Relaxed surfaces of TiPdNi2 (P4/mmm)

Miller indices refer to the conventional cell with roughly a = 3.8 Å, c = 3.5 Å. A slab's termination, or an adsorbate's site, needn't be the most stable one. Unless it was free, the lattice is the bulk crystal's, which may come from another functional.

A (111) slab with C added as an adsorbate (1 C, 24 Ni, 12 Pd and 12 Ti atoms), relaxed in RPBE with the first 24 atoms held:
49
Lattice="7.9223 4.6123 0 -0.0667 9.2246 0 0 0 21.2089" pbc="T T F"
Pd 1.359 0.791 6.019
Pd 3.977 5.403 6.019
Pd 6.596 10.016 6.019
Ni 2.7 3.065 6.162
Ti 5.246 3.054 6.245
Ni 1.313 5.447 6.162
Ni 6.617 5.447 6.162
Ni 0.015 7.677 6.162
Ti 2.561 7.667 6.245
Ni 5.319 7.677 6.162
Ti 7.865 7.667 6.245
Ni 3.932 10.06 6.162
Ti 2.706 1.575 8.118
Ti 0.02 6.188 8.118
Ti 5.324 6.188 8.118
Ni 0.065 1.568 8.265
Pd 1.361 3.88 8.312
Ni 4.014 3.895 8.265
Pd 6.665 3.88 8.312
Ni 2.684 6.18 8.265
Ni 1.329 8.508 8.265
Pd 3.979 8.492 8.312
Ni 6.633 8.508 8.265
Ni 5.303 10.792 8.265
Pd 4.021 2.341 10.419
Ni -0.01 4.666 10.437
Pd 1.344 6.939 10.374
Ni 3.985 6.913 10.437
Pd 6.631 6.969 10.374
Ni 1.35 2.286 10.459
Ni 5.323 4.644 10.451
Ni 2.587 9.271 10.459
Ni 6.599 11.561 10.451
Ti 0.017 0.011 10.601
Ti 2.658 4.613 10.567
Ti 5.256 9.26 10.567
Ti 0.127 3.205 12.442
Ti 2.782 7.754 12.442
Ti 5.495 3.2 12.514
Ni 2.663 3.094 12.558
Ni 1.372 5.287 12.555
Ni 6.469 5.676 12.569
Ni 0.14 7.437 12.569
Ni 5.208 7.808 12.555
Ni 3.938 10.014 12.558
Pd 3.942 5.403 12.688
Pd 6.577 9.986 12.688
Pd 1.291 0.752 12.762
C 7.411 4.316 13.158

A (111) slab with C added as an adsorbate (1 C, 24 Ni, 12 Pd and 12 Ti atoms), relaxed in RPBE with the first 24 atoms held:
49
Lattice="7.9223 4.6123 0 -0.0667 9.2246 0 0 0 21.2089" pbc="T T F"
Pd 1.359 0.791 6.019
Pd 3.977 5.403 6.019
Pd 6.596 10.016 6.019
Ni 2.7 3.065 6.162
Ti 5.246 3.054 6.245
Ni 1.313 5.447 6.162
Ni 6.617 5.447 6.162
Ni 0.015 7.677 6.162
Ti 2.561 7.667 6.245
Ni 5.319 7.677 6.162
Ti 7.865 7.667 6.245
Ni 3.932 10.06 6.162
Ti 2.706 1.575 8.118
Ti 0.02 6.188 8.118
Ti 5.324 6.188 8.118
Ni 0.065 1.568 8.265
Pd 1.361 3.88 8.312
Ni 4.014 3.895 8.265
Pd 6.665 3.88 8.312
Ni 2.684 6.18 8.265
Ni 1.329 8.508 8.265
Pd 3.979 8.492 8.312
Ni 6.633 8.508 8.265
Ni 5.303 10.792 8.265
Pd 3.986 2.32 10.443
Ni 0.017 4.644 10.445
Ni 3.981 6.947 10.445
Pd 6.635 6.921 10.37
Pd 1.306 6.966 10.37
Ni 1.352 2.348 10.453
Ni 5.316 4.619 10.475
Ti 2.697 4.71 10.507
Ni 2.643 9.242 10.453
Ti 5.36 9.245 10.507
Ni 6.575 11.567 10.475
Ti 0.096 0.056 10.599
Ti 0.021 3.125 12.472
Ti 5.316 3.095 12.53
Ni 6.706 5.361 12.549
Ni 1.332 5.485 12.515
Ti 2.661 7.7 12.472
Ni 5.361 7.675 12.515
Ni -0.016 7.797 12.549
Ni 2.494 3.378 12.655
Pd 4.015 5.451 12.663
Ni 4.102 9.726 12.655
Pd 6.655 10.025 12.663
Pd 1.502 0.874 12.785
C 3.358 1.955 13.191

A (111) slab (24 Ni, 12 Pd and 12 Ti atoms), relaxed in RPBE with the first 24 atoms held:
48
Lattice="7.9223 4.6123 0 -0.0667 9.2246 0 0 0 21.2089" pbc="T T F"
Pd 1.359 0.791 6.019
Pd 3.977 5.403 6.019
Pd 6.596 10.016 6.019
Ni 2.7 3.065 6.162
Ti 5.246 3.054 6.245
Ni 1.313 5.447 6.162
Ni 6.617 5.447 6.162
Ni 0.015 7.677 6.162
Ti 2.561 7.667 6.245
Ni 5.319 7.677 6.162
Ti 7.865 7.667 6.245
Ni 3.932 10.06 6.162
Ti 2.706 1.575 8.118
Ti 0.02 6.188 8.118
Ti 5.324 6.188 8.118
Ni 0.065 1.568 8.265
Pd 1.361 3.88 8.312
Ni 4.014 3.895 8.265
Pd 6.665 3.88 8.312
Ni 2.684 6.18 8.265
Ni 1.329 8.508 8.265
Pd 3.979 8.492 8.312
Ni 6.633 8.508 8.265
Ni 5.303 10.792 8.265
Ni 1.351 2.316 10.441
Pd 4.003 2.331 10.396
Ni -0.007 4.645 10.44
Ni 5.297 4.645 10.44
Pd 1.317 6.943 10.396
Ni 3.969 6.927 10.441
Pd 6.621 6.943 10.396
Ni 2.614 9.256 10.441
Ni 6.587 11.539 10.441
Ti 0.038 0.023 10.599
Ti 2.656 4.635 10.602
Ti 5.275 9.247 10.602
Ni 2.665 3.145 12.55
Ti 0.118 3.158 12.458
Ti 5.422 3.157 12.459
Ni 1.364 5.377 12.55
Ni 6.668 5.377 12.549
Ni -0.022 7.758 12.549
Ti 2.738 7.769 12.458
Ni 5.282 7.757 12.55
Ni 3.983 9.991 12.55
Pd 1.389 0.81 12.687
Pd 4.009 5.421 12.692
Pd 6.626 10.036 12.692

A (111) slab with O added as an adsorbate (24 Ni, 1 O, 12 Pd and 12 Ti atoms), relaxed in RPBE with the first 24 atoms held:
49
Lattice="7.9223 4.6123 0 -0.0667 9.2246 0 0 0 21.2089" pbc="T T F"
Pd 1.359 0.791 6.019
Pd 3.977 5.403 6.019
Pd 6.596 10.016 6.019
Ni 2.7 3.065 6.162
Ti 5.246 3.054 6.245
Ni 1.313 5.447 6.162
Ni 6.617 5.447 6.162
Ni 0.015 7.677 6.162
Ti 2.561 7.667 6.245
Ni 5.319 7.677 6.162
Ti 7.865 7.667 6.245
Ni 3.932 10.06 6.162
Ti 2.706 1.575 8.118
Ti 0.02 6.188 8.118
Ti 5.324 6.188 8.118
Ni 0.065 1.568 8.265
Pd 1.361 3.88 8.312
Ni 4.014 3.895 8.265
Pd 6.665 3.88 8.312
Ni 2.684 6.18 8.265
Ni 1.329 8.508 8.265
Pd 3.979 8.492 8.312
Ni 6.633 8.508 8.265
Ni 5.303 10.792 8.265
Ni 1.355 2.328 10.431
Pd 3.998 2.327 10.384
Ni 0.003 4.642 10.431
Ni 5.308 4.634 10.442
Ni 3.972 6.935 10.431
Pd 6.633 6.92 10.416
Pd 1.304 6.964 10.416
Ni 2.627 9.254 10.431
Ni 6.584 11.553 10.442
Ti 0.074 0.043 10.547
Ti 2.675 4.646 10.574
Ti 5.294 9.257 10.574
Ti 0.123 3.165 12.458
Ni 2.672 3.169 12.543
Ni 1.367 5.382 12.523
Ti 2.747 7.769 12.458
Ni 5.288 7.757 12.523
Ni 4.008 9.984 12.543
Pd 1.456 0.848 12.64
Ti 5.39 3.138 12.593
Ni 6.7 5.44 12.588
Ni 0.05 7.753 12.588
Pd 3.992 5.454 12.662
Pd 6.647 10.004 12.662
O 6.63 3.86 13.73

A (111) slab with O added as an adsorbate (24 Ni, 1 O, 12 Pd and 12 Ti atoms), relaxed in RPBE with the first 24 atoms held:
49
Lattice="7.9223 4.6123 0 -0.0667 9.2246 0 0 0 21.2089" pbc="T T F"
Pd 1.359 0.791 6.019
Pd 3.977 5.403 6.019
Pd 6.596 10.016 6.019
Ni 2.7 3.065 6.162
Ti 5.246 3.054 6.245
Ni 1.313 5.447 6.162
Ni 6.617 5.447 6.162
Ni 0.015 7.677 6.162
Ti 2.561 7.667 6.245
Ni 5.319 7.677 6.162
Ti 7.865 7.667 6.245
Ni 3.932 10.06 6.162
Ti 2.706 1.575 8.118
Ti 0.02 6.188 8.118
Ti 5.324 6.188 8.118
Ni 0.065 1.568 8.265
Pd 1.361 3.88 8.312
Ni 4.014 3.895 8.265
Pd 6.665 3.88 8.312
Ni 2.684 6.18 8.265
Ni 1.329 8.508 8.265
Pd 3.979 8.492 8.312
Ni 6.633 8.508 8.265
Ni 5.303 10.792 8.265
Pd 4.009 2.334 10.378
Ni -0.006 4.647 10.435
Ni 5.292 4.648 10.441
Pd 1.322 6.949 10.396
Ni 3.972 6.925 10.435
Pd 6.629 6.944 10.396
Ni 6.589 11.532 10.441
Ni 1.361 2.341 10.465
Ni 2.641 9.253 10.465
Ti 0.021 0.012 10.589
Ti 2.662 4.63 10.568
Ti 5.274 9.253 10.568
Ti 0.121 3.132 12.461
Ni 1.363 5.351 12.518
Ti 2.717 7.783 12.461
Ni 5.26 7.768 12.518
Ni 2.647 3.087 12.613
Ti 5.429 3.161 12.568
Ni 6.647 5.389 12.551
Ni -0.021 7.733 12.551
Ni 3.925 10.002 12.613
Pd 1.328 0.773 12.678
Pd 3.981 5.477 12.658
Pd 6.662 9.983 12.658
O 4.154 2.418 13.661
